Relaxed surfaces of AuAg2In3O6 (C2/m)

Miller indices refer to the conventional cell with roughly a = 17.1 Å, b = 3.3 Å, c = 6.5 Å, beta = 106.9°. A slab's termination, or an adsorbate's site, needn't be the most stable one. Unless it was free, the lattice is the bulk crystal's, which may come from another functional.

A (100) slab (4 Ag, 2 Au, 6 In and 12 O atoms), relaxed in r2SCAN+rVV10 with the first 8 atoms held:
24
Lattice="3.277 0 0 0 6.5474 0 0 0 29.1713" pbc="T T F"
O 0 4.702 12.593
Ag 0 0.143 13.222
In 1.639 3.425 13.201
O 0 2.147 13.824
O 1.639 3.916 15.347
In 0 2.591 15.92
Au 1.639 5.865 15.92
O 1.639 1.266 16.492
O 0 6.38 7.243
Au 0 1.782 7.834
In 1.639 5.229 7.838
O 0 3.794 8.249
O 1.639 5.455 9.942
Ag 1.639 0.9 10.547
In 0 4.159 10.48
O 1.639 2.902 11.091
O 0 3.034 18.019
Ag 0 5.052 18.532
In 1.639 1.774 18.655
O 0 0.481 19.175
O 1.639 2.201 20.819
Ag 1.639 4.266 21.204
In 0 0.786 21.297
O 1.639 6.22 21.934

A (100) slab (4 Ag, 2 Au, 6 In and 12 O atoms), relaxed in r2SCAN+rVV10:
24
Lattice="3.277 0 0 0 6.5474 0 0 0 29.1997" pbc="T T F"
O 0 2.977 7.216
In 1.639 1.88 7.857
Ag 0 4.933 7.986
O 0 0.474 8.364
O 1.639 2.179 10.013
In 0 0.84 10.507
Au 1.639 4.127 10.577
O 1.639 6.084 11.097
O 0 1.304 12.612
In 1.639 0.041 13.248
Ag 0 3.308 13.22
O 0 5.301 13.848
O 1.639 0.563 15.352
Ag 1.639 2.556 15.98
In 0 5.824 15.952
O 1.639 4.561 16.587
O 0 6.328 18.103
Au 0 1.737 18.623
In 1.639 5.025 18.693
O 0 3.686 19.187
O 1.639 5.391 20.835
Ag 1.639 0.932 21.214
In 0 3.985 21.342
O 1.639 2.888 21.984

A (31-1) slab (8 Ag, 4 Au, 12 In and 24 O atoms), relaxed in r2SCAN+rVV10:
48
Lattice="7.3217 0 0 2.9665 8.7963 0 0 0 23.7541" pbc="T T F"
O 5.525 0.932 7.21
O 4.144 3.875 7.247
O 2.747 6.831 7.261
Ag 7.298 1.81 7.944
In 3.813 1.912 7.851
Ag 5.903 4.779 7.946
In 2.435 4.851 7.888
Au 4.477 7.678 7.872
In 8.294 7.783 7.855
O 1.839 2.757 8.314
O 7.776 5.717 8.314
O 6.249 8.575 8.336
O 4.052 2.017 9.982
O 2.655 4.965 10.012
O 8.549 7.933 9.992
In 2.155 2.916 10.489
In 8.086 5.859 10.514
In 6.601 8.781 10.498
Au 0.001 0.002 10.573
Ag 5.842 2.915 10.574
Ag 4.438 5.875 10.592
O 1.748 0.866 11.119
O 7.63 3.835 11.1
O 6.24 6.777 11.124
O 4.107 0.239 12.635
O 2.582 3.124 12.63
O 8.513 6.066 12.654
Au 5.854 1.104 13.181
Ag 4.384 4.026 13.162
In 8.057 4.043 13.24
Ag 2.98 6.986 13.18
In 2.221 1.121 13.256
In 6.666 6.985 13.265
O 6.166 4.937 13.743
O 7.595 1.968 13.762
O 4.769 7.884 13.772
O 2.573 1.327 15.418
O 8.368 4.184 15.44
O 6.983 7.144 15.44
Ag 2.919 5.122 15.808
Ag 8.846 8.091 15.811
In 7.849 2.118 15.899
Au 4.345 2.224 15.882
In 6.387 5.051 15.867
In 5.009 7.989 15.903
O 0.33 0.173 16.544
O 6.075 3.07 16.493
O 4.677 6.026 16.507

A (91-1) slab (14 Ag, 7 Au, 21 In and 42 O atoms), relaxed in r2SCAN+rVV10 with the first 36 atoms held:
84
Lattice="7.3217 0 0 -1.4336 14.5941 0 0 0 27.5082" pbc="T T F"
O 4.157 1.394 12.108
In 2.239 2.437 12.119
Au 5.9 2.437 12.119
O 0.321 3.481 12.131
O 1.17 6.203 12.128
In -0.707 7.292 12.11
Ag 2.961 7.283 12.129
O 4.74 8.373 12.104
O 5.626 11.095 12.135
Ag 0.083 12.185 12.11
In 3.751 12.177 12.129
O 1.875 13.265 12.111
Ag 0.05 0.022 13.746
O 1.842 1.103 13.747
O 2.69 3.825 13.744
In 5.148 9.723 13.745
O 3.273 10.804 13.74
In 3.718 0.014 13.765
In 0.772 4.869 13.755
Au 4.433 4.869 13.755
O 6.176 5.912 13.767
O -0.297 8.635 13.764
Ag 1.494 9.715 13.765
O 4.16 13.527 13.771
O 4.126 1.364 15.407
In 2.252 2.445 15.401
Ag 5.905 2.454 15.382
O 0.375 3.534 15.383
O 1.224 6.256 15.379
In -0.694 7.3 15.391
Au 2.967 7.3 15.391
O 4.709 8.343 15.403
O 5.558 11.066 15.4
Ag 0.028 12.146 15.401
In 3.681 12.155 15.381
O 1.807 13.236 15.376
O 3.48 10.709 7.23
O -0.192 8.838 7.261
Au 1.649 9.76 7.363
In 5.314 9.784 7.415
O 1.216 6.214 8.82
O 1.888 13.258 8.814
In -0.451 7.398 8.889
O 4.888 8.309 8.857
O 5.653 11.254 8.902
In 3.614 12.113 8.866
Au 0.148 12.224 8.938
Ag 2.991 7.327 9.033
O 6.273 5.922 10.403
O 4.13 13.589 10.393
In 0.898 4.911 10.461
In 5.23 9.748 10.536
O 3.361 10.795 10.495
In 2.148 14.561 10.483
O 1.785 0.972 10.604
O 2.643 3.852 10.589
O -0.222 8.709 10.551
Ag 1.563 9.762 10.606
Au -1.37 14.533 10.569
Ag 4.407 4.943 10.653
Ag 7.302 0.074 16.847
Ag 4.439 4.89 16.892
Au 1.497 9.675 16.922
O 3.212 10.699 16.911
O 4.133 13.566 16.93
In 3.806 0.036 17.031
O 2.663 3.832 17.01
In 0.791 4.875 16.992
O 6.236 5.926 16.987
O -0.3 8.707 17.049
In 5.021 9.694 17.037
O 1.834 1.043 17.074
Ag 3.055 7.335 18.446
Ag 5.797 2.43 18.459
In 2.345 2.483 18.641
O 0.346 3.402 18.586
O 1.18 6.335 18.609
O 4.046 1.321 18.704
In 6.522 7.247 18.65
O 4.842 8.432 18.704
Ag 4.409 4.869 19.979
In 0.754 4.858 20.085
O 2.521 3.874 20.28
O 6.307 5.844 20.271
